Relaxed structures: P-3m1 Sc2C(0001) on P63/mmc Ho(10-10)

10 cells of Sc2C(0001) on 5 of Ho(10-10), with [14-50] along [2-423]; the film is strained by +3.3% and +0.9% in the plane and +0.1% along its normal. The learned potential PET-MAD placed the film on the substrate, for up to three pairs of terminations. DFT then relaxed up to 6 Å on each side of the interface, with the rest of the substrate held and the rest of the film rigid, and the same atoms of each slab alone.

The interface (30 C, 40 Ho and 60 Sc atoms), relaxed in r2SCAN+rVV10:
130
Lattice="-7.1894 5.5438 0 -3.5947 -11.0875 0 0 0 40.32" pbc="T T F"
Ho -5.404 -6.931 6.951
Ho -8.999 -1.387 6.951
Ho -5.404 -1.387 6.951
Ho -1.809 -1.387 6.951
Ho -5.404 4.157 6.951
Ho -3.607 -9.707 8.075
Ho -7.202 -4.163 8.075
Ho -3.607 -4.163 8.075
Ho -7.202 1.381 8.075
Ho -3.607 1.381 8.075
Ho -7.195 -6.931 10.05
Ho -3.6 -6.931 10.05
Ho -7.195 -1.387 10.05
Ho -3.6 -1.388 10.05
Ho -7.195 4.156 10.05
Ho -8.991 -4.16 11.143
Ho -5.396 -4.16 11.143
Ho -1.802 -4.16 11.143
Ho -5.396 1.384 11.143
Ho -1.802 1.383 11.143
Ho -5.403 -6.925 13.284
Ho -8.997 -1.381 13.281
Ho -5.402 -1.393 13.297
Ho -1.804 -1.403 13.254
Ho -5.397 4.15 13.271
Ho -3.578 1.383 14.15
Ho -3.616 -9.718 14.175
Ho -7.224 -4.162 14.191
Ho -3.607 -4.156 14.19
Ho -7.187 1.38 14.177
Ho -7.215 -6.857 16.354
Ho -3.607 -6.908 16.41
Ho -7.203 -1.459 16.405
Ho -3.544 -1.414 16.38
Ho -7.221 4.112 16.374
Ho -5.439 -9.632 17.025
Ho -1.735 -4.254 17.047
Ho -5.395 -4.097 17.045
Ho -5.332 1.305 16.973
Ho -9.128 -4.176 17.079
Sc -3.931 -8.465 19.898
Sc -7.204 -7.367 19.854
Sc -4.63 -5.188 19.947
Sc -2.193 -2.886 19.935
Sc -5.41 -1.8 19.873
Sc -8.622 -0.742 19.883
Sc -2.92 0.379 19.924
Sc -6.844 4.833 19.863
Sc -7.821 -4.045 19.961
Sc -6.17 1.522 19.961
C -5.874 -8.841 21.047
C -3.346 -6.636 21.099
C -6.576 -5.538 21.119
C -9.808 -4.409 21.055
C -4.089 -3.282 21.102
C -7.303 -2.178 21.104
C -1.57 -1.075 21.106
C -4.808 0.027 21.101
C -8.055 1.14 21.088
C -5.526 3.364 21.088
Sc -4.552 -10.315 22.311
Sc -5.28 -7.017 22.332
Sc -8.51 -5.897 22.323
Sc -2.753 -4.778 22.342
Sc -5.97 -3.666 22.348
Sc -9.215 -2.567 22.335
Sc -6.721 -0.346 22.345
Sc -4.203 1.892 22.324
Sc -7.442 3.005 22.342
Sc -3.495 -1.446 22.35
Sc -5.852 -8.882 25.331
Sc -3.335 -6.665 25.331
Sc -6.571 -5.556 25.331
Sc -9.806 -4.447 25.331
Sc -4.054 -3.338 25.331
Sc -7.29 -2.23 25.331
Sc -1.538 -1.121 25.331
Sc -4.773 -0.012 25.331
Sc -8.008 1.097 25.331
Sc -5.492 3.314 25.331
C -5.252 -7.037 26.549
C -8.487 -5.928 26.549
C -2.736 -4.819 26.549
C -5.971 -3.711 26.549
C -9.206 -2.602 26.549
C -3.455 -1.493 26.549
C -6.69 -0.384 26.549
C -0.938 0.724 26.549
C -4.174 1.833 26.549
C -7.409 2.942 26.549
Sc -3.934 -8.514 27.771
Sc -7.169 -7.405 27.771
Sc -4.653 -5.187 27.771
Sc -7.888 -4.078 27.771
Sc -2.137 -2.97 27.771
Sc -5.372 -1.861 27.771
Sc -8.607 -0.752 27.771
Sc -2.856 0.356 27.771
Sc -6.091 1.465 27.771
Sc -6.81 4.791 27.771
Sc -5.865 -8.884 30.773
Sc -3.349 -6.667 30.773
Sc -6.584 -5.558 30.773
Sc -9.819 -4.449 30.773
Sc -4.068 -3.34 30.773
Sc -7.303 -2.232 30.773
Sc -1.551 -1.123 30.773
Sc -4.787 -0.014 30.773
Sc -8.022 1.094 30.773
Sc -5.506 3.312 30.773
C -5.266 -7.042 32.034
C -8.502 -5.933 32.034
C -2.75 -4.825 32.034
C -5.985 -3.716 32.034
C -9.221 -2.607 32.034
C -3.469 -1.498 32.034
C -6.704 -0.39 32.034
C -0.953 0.719 32.034
C -4.188 1.828 32.034
C -7.423 2.937 32.034
Sc -3.948 -8.516 33.163
Sc -7.184 -7.408 33.163
Sc -4.667 -5.19 33.163
Sc -7.903 -4.081 33.163
Sc -2.151 -2.973 33.163
Sc -5.386 -1.864 33.163
Sc -8.621 -0.755 33.163
Sc -2.87 0.354 33.163
Sc -6.105 1.462 33.163
Sc -6.824 4.789 33.163

The strained slab of P-3m1 Sc2C(0001) alone (30 C and 60 Sc atoms), relaxed in r2SCAN+rVV10:
90
Lattice="-7.1894 5.5438 0 -3.5947 -11.0875 0 0 0 26.88" pbc="T T F"
Sc -3.94 -8.459 6.759
Sc -7.175 -7.35 6.759
Sc -4.659 -5.132 6.759
Sc -7.894 -4.024 6.759
Sc -2.142 -2.915 6.759
Sc -5.378 -1.806 6.759
Sc -8.613 -0.697 6.759
Sc -2.861 0.411 6.759
Sc -6.096 1.52 6.759
Sc -6.815 4.846 6.759
C -5.859 -8.82 7.803
C -3.343 -6.603 7.803
C -6.578 -5.494 7.803
C -9.813 -4.385 7.803
C -4.062 -3.276 7.803
C -7.297 -2.168 7.803
C -1.546 -1.059 7.803
C -4.781 0.05 7.803
C -8.016 1.159 7.803
C -5.5 3.376 7.803
Sc -4.533 -10.306 9.131
Sc -5.252 -6.98 9.131
Sc -8.487 -5.872 9.131
Sc -2.735 -4.763 9.131
Sc -5.971 -3.654 9.131
Sc -9.206 -2.545 9.131
Sc -3.454 -1.436 9.131
Sc -6.689 -0.328 9.131
Sc -4.173 1.89 9.131
Sc -7.409 2.999 9.131
Sc -3.963 -8.398 12.229
Sc -7.198 -7.29 12.229
Sc -4.682 -5.072 12.229
Sc -7.917 -3.963 12.229
Sc -2.166 -2.855 12.229
Sc -5.401 -1.746 12.229
Sc -8.636 -0.637 12.229
Sc -2.885 0.472 12.229
Sc -6.12 1.58 12.229
Sc -6.839 4.907 12.229
C -5.88 -8.771 13.448
C -3.364 -6.553 13.448
C -6.599 -5.444 13.448
C -9.834 -4.336 13.448
C -4.082 -3.227 13.448
C -7.318 -2.118 13.448
C -1.566 -1.009 13.448
C -4.801 0.099 13.448
C -8.037 1.208 13.448
C -5.52 3.426 13.448
Sc -4.562 -10.247 14.669
Sc -5.281 -6.921 14.669
Sc -8.516 -5.812 14.669
Sc -2.764 -4.703 14.669
Sc -6 -3.595 14.669
Sc -9.235 -2.486 14.669
Sc -3.483 -1.377 14.669
Sc -6.719 -0.268 14.669
Sc -4.202 1.949 14.669
Sc -7.438 3.058 14.669
Sc -3.976 -8.4 17.672
Sc -7.212 -7.292 17.672
Sc -4.696 -5.074 17.672
Sc -7.931 -3.965 17.672
Sc -2.179 -2.857 17.672
Sc -5.414 -1.748 17.672
Sc -8.65 -0.639 17.672
Sc -2.898 0.47 17.672
Sc -6.133 1.578 17.672
Sc -6.852 4.905 17.672
C -5.894 -8.776 18.933
C -3.378 -6.558 18.933
C -6.613 -5.449 18.933
C -9.848 -4.341 18.933
C -4.097 -3.232 18.933
C -7.332 -2.123 18.933
C -1.581 -1.014 18.933
C -4.816 0.094 18.933
C -8.051 1.203 18.933
C -5.535 3.421 18.933
Sc -4.576 -10.25 20.061
Sc -5.295 -6.924 20.061
Sc -8.53 -5.815 20.061
Sc -2.779 -4.706 20.061
Sc -6.014 -3.597 20.061
Sc -9.249 -2.489 20.061
Sc -3.498 -1.38 20.061
Sc -6.733 -0.271 20.061
Sc -4.217 1.946 20.061
Sc -7.452 3.055 20.061
